Relaxed crystal structures

Cs2UO4 (I4/mmm), relaxed in r2SCAN:
{"group": "I4/mmm", "cell": {"a": 4.403, "c": 14.975}, "sites": [["Cs", "4e", 0, 0, 0.3445], ["U", "2a", 0, 0, 0], ["O", "4c", 0, 0.5, 0], ["O", "4e", 0, 0, 0.1284]]}

Ba2SrUO6 (R-3), relaxed in r2SCAN:
{"group": "R-3", "cell": {"a": 6.331, "c": 15.068}, "sites": [["Ba", "6c", 0, 0, 0.2461], ["Sr", "3b", 0, 0, 0.5], ["U", "3a", 0, 0, 0], ["O", "18f", 0.2301, 0.2981, 0.0793]]}

Cs2ThUO6 (Fm-3m), relaxed in r2SCAN:
{"group": "Fm-3m", "cell": {"a": 8.921}, "sites": [["Cs", "8c", 0.25, 0.25, 0.25], ["Th", "4b", 0.5, 0.5, 0.5], ["U", "4a", 0, 0, 0], ["O", "24e", 0.2366, 0, 0]]}

Rb2UO4 (I4/mmm), relaxed in r2SCAN:
{"group": "I4/mmm", "cell": {"a": 4.363, "c": 13.938}, "sites": [["Rb", "4e", 0, 0, 0.3468], ["U", "2a", 0, 0, 0], ["O", "4c", 0, 0.5, 0], ["O", "4e", 0, 0, 0.1384]]}

Cs2UPoO6 (Fm-3m), relaxed in r2SCAN:
{"group": "Fm-3m", "cell": {"a": 8.791}, "sites": [["Cs", "8c", 0.25, 0.25, 0.25], ["Po", "4b", 0.5, 0.5, 0.5], ["U", "4a", 0, 0, 0], ["O", "24e", 0.2395, 0, 0]]}

Ra2SrUO6 (R-3), relaxed in r2SCAN:
{"group": "R-3", "cell": {"a": 6.388, "c": 15.309}, "sites": [["Ra", "6c", 0, 0, 0.2484], ["Sr", "3b", 0, 0, 0.5], ["U", "3a", 0, 0, 0], ["O", "18f", 0.2143, 0.3012, 0.0781]]}

Ba2CaUO6 (R-3), relaxed in r2SCAN:
{"group": "R-3", "cell": {"a": 6.175, "c": 14.87}, "sites": [["Ba", "6c", 0, 0, 0.2498], ["Ca", "3b", 0, 0, 0.5], ["U", "3a", 0, 0, 0], ["O", "18f", 0.2187, 0.3129, 0.0796]]}

Ra2SrUO6 (I4/m), relaxed in r2SCAN:
{"group": "I4/m", "cell": {"a": 6.29, "c": 9.091}, "sites": [["Ra", "4d", 0, 0.5, 0.25], ["Sr", "2b", 0, 0, 0.5], ["U", "2a", 0, 0, 0], ["O", "4e", 0, 0, 0.2304], ["O", "8h", 0.2834, 0.1728, 0]]}
